Relaxed surfaces of H2C5Si5 (P3m1)

Miller indices refer to the conventional cell with roughly a = 3.1 Å, c = 14.9 Å. A slab's termination, or an adsorbate's site, needn't be the most stable one. Unless it was free, the lattice is the bulk crystal's, which may come from another functional.

A (0001) slab (5 C, 2 H and 5 Si atoms), relaxed in r2SCAN+rVV10 with the first 4 atoms held:
12
Lattice="3.0794 0 0 -1.5397 2.6668 0 0 0 26.9535" pbc="T T F"
Si 0 0 11.061
C 0 0 12.957
Si 0 1.778 13.573
C 0 1.778 15.469
H 0 0 6.846
C 0 0 7.947
Si 1.54 0.889 8.542
C 1.54 0.889 10.432
Si 1.54 0.889 16.1
C 1.54 0.889 17.993
Si 0 1.778 18.607
H 0 1.778 20.098

A (11-20) slab (35 C, 14 H and 35 Si atoms), relaxed in r2SCAN+rVV10 with the first 36 atoms held:
84
Lattice="5.3337 0 0 0 14.9639 0 0 0 22.9582" pbc="T T F"
H 0 0.026 9.939
C 0 1.126 9.939
Si 3.556 1.707 9.939
C 3.556 3.61 9.939
Si 0 4.226 9.939
C 0 6.122 9.939
Si 1.778 6.739 9.939
C 1.778 8.635 9.939
Si 3.556 9.256 9.939
C 3.556 11.159 9.939
Si 1.778 11.762 9.939
H 1.778 13.259 9.939
H 2.667 0.026 11.479
C 2.667 1.126 11.479
Si 0.889 1.707 11.479
C 0.889 3.61 11.479
Si 2.667 4.226 11.479
C 2.667 6.122 11.479
Si 4.445 6.739 11.479
C 4.445 8.635 11.479
Si 0.889 9.256 11.479
C 0.889 11.159 11.479
Si 4.445 11.762 11.479
H 4.445 13.259 11.479
H 0 0.026 13.019
C 0 1.126 13.019
Si 3.556 1.707 13.019
C 3.556 3.61 13.019
Si 0 4.226 13.019
C 0 6.122 13.019
Si 1.778 6.739 13.019
C 1.778 8.635 13.019
Si 3.556 9.256 13.019
C 3.556 11.159 13.019
Si 1.778 11.762 13.019
H 1.778 13.259 13.019
H 0.977 11.351 5.519
H 0.166 0.094 6.556
Si 1.709 10.881 6.711
C 0.041 1.161 6.753
C 0.012 6.128 6.843
C 3.594 3.587 6.918
C 1.801 8.762 6.883
C 3.504 11.016 6.911
Si 3.772 1.824 7.051
Si 5.188 4.334 7.059
Si 1.563 6.935 7.054
Si 3.536 9.286 7.101
Si 0.866 1.68 8.303
C 2.667 6.156 8.346
Si 4.409 11.755 8.327
H 4.43 13.246 8.348
H 2.704 0.017 8.355
C 2.655 1.114 8.356
C 0.908 3.6 8.384
Si 2.66 4.226 8.354
Si 4.457 6.706 8.357
C 4.5 8.568 8.45
C 0.853 11.125 8.382
Si 0.875 9.255 8.482
C 4.5 8.568 14.508
Si 0.875 9.255 14.477
H 2.704 0.017 14.603
C 2.655 1.114 14.602
C 0.908 3.6 14.574
Si 2.66 4.226 14.605
C 2.667 6.156 14.612
Si 4.457 6.706 14.601
C 0.853 11.125 14.577
Si 4.409 11.755 14.631
H 4.43 13.246 14.61
Si 0.866 1.68 14.655
Si 3.772 1.824 15.908
Si 5.188 4.334 15.9
Si 1.563 6.935 15.904
Si 3.536 9.286 15.858
C 3.594 3.587 16.04
C 3.504 11.016 16.047
C 0.012 6.128 16.115
C 1.801 8.762 16.076
C 0.041 1.161 16.205
Si 1.709 10.881 16.247
H 0.166 0.094 16.402
H 0.977 11.351 17.439

A (01-13) slab (25 C, 10 H and 25 Si atoms), relaxed in r2SCAN+rVV10 with the first 34 atoms held:
60
Lattice="3.0794 0 0 -1.5397 16.9684 0 0 0 28.5828" pbc="T T F"
C 0 9.291 11.392
H 1.54 14.627 11.564
C 0 0.993 11.797
C 1.54 6.656 11.793
Si 1.54 10.258 11.883
C 0 4.021 12.194
H 0 0.023 12.316
Si 0 7.619 12.286
Si 1.54 13.306 12.27
Si 1.54 4.985 12.687
Si 0 2.344 13.09
C 0 13.194 13.338
C 1.54 10.549 13.744
H 0 15.884 13.915
C 1.54 2.25 14.149
C 0 7.914 14.145
Si 0 11.516 14.235
C 1.54 5.279 14.545
Si 1.54 8.876 14.638
Si 0 14.564 14.621
H 1.54 1.28 14.667
Si 0 6.242 15.039
Si 1.54 3.601 15.442
C 1.54 14.452 15.689
C 0 11.806 16.096
H 0 0.173 16.267
C 0 3.508 16.5
C 1.54 9.171 16.496
Si 1.54 12.773 16.587
C 0 6.536 16.897
H 0 2.537 17.019
Si 0 10.134 16.99
Si 1.54 15.821 16.973
Si 1.54 7.499 17.39
H 1.54 9.644 6.389
Si 1.54 9.819 7.863
C 0 10.547 8.61
C 1.54 8.18 9.005
H 0 13.3 9.12
C 0 5.499 9.576
Si 0 8.949 9.631
Si 1.54 6.435 9.751
Si 0 11.99 9.832
C 1.54 2.838 9.96
Si 0 3.78 10.248
Si 1.54 1.367 10.845
C 1.54 11.922 10.95
Si 0 4.89 17.854
C 0 15.557 17.928
C 1.54 12.985 18.558
Si 0 14.004 18.674
C 1.54 4.85 18.996
C 0 10.332 19.016
C 1.54 7.823 19.12
Si 1.54 11.284 19.39
H 1.54 3.88 19.515
Si 0 8.513 19.764
Si 1.54 6.345 20.23
C 0 6.911 21.13
H 0 6.865 22.219

A (01-12) slab (25 C, 10 H and 25 Si atoms), relaxed in r2SCAN+rVV10 with the first 24 atoms held:
60
Lattice="3.0794 0 0 0 15.886 0 0 0 27.3739" pbc="T T F"
Si 0 2.205 11.576
Si 1.54 4.876 11.567
Si 0 7.541 11.561
Si 1.54 10.211 11.553
H 1.54 14.579 11.884
Si 1.54 13.168 12.387
C 1.54 1.956 12.608
H 1.54 0.919 12.978
C 1.54 4.892 13.449
C 0 7.558 13.443
C 1.54 10.223 13.437
C 0 12.899 13.426
Si 1.54 3.101 14.088
Si 0 5.772 14.079
Si 1.54 8.437 14.073
Si 0 11.106 14.065
H 0 15.474 14.396
Si 0 14.064 14.899
C 0 2.851 15.12
H 0 1.815 15.49
C 0 11.118 15.949
C 1.54 13.795 15.938
C 0 5.788 15.961
C 1.54 8.453 15.955
H 1.54 10.366 6.072
Si 1.54 10.325 7.556
C 0 10.952 8.394
C 1.54 8.568 8.467
C 1.54 3.121 8.584
C 0 5.818 8.567
Si 1.54 6.717 8.9
Si 0 4.019 8.988
Si 1.54 1.52 9.211
Si 0 9.236 9.212
H 0 13.62 9.259
Si 0 12.219 9.782
C 0 0.967 10.065
H 0 15.819 10.417
C 1.54 6.682 10.924
C 1.54 11.995 10.874
C 0 3.994 10.964
C 0 9.323 11.031
Si 1.54 6.673 16.482
Si 0 9.309 16.608
Si 1.54 12.015 16.55
Si 0 4.01 16.659
H 1.54 0.471 16.978
Si 1.54 14.948 17.482
C 1.54 3.801 17.77
H 1.54 2.765 18.14
C 1.54 6.724 18.266
C 0 14.532 18.369
C 0 9.21 18.612
C 1.54 11.898 18.552
Si 0 12.876 18.833
Si 0 7.288 19.025
Si 1.54 10.094 19.103
Si 1.54 5.114 19.18
C 0 5.553 20.151
H 0 5.363 21.223
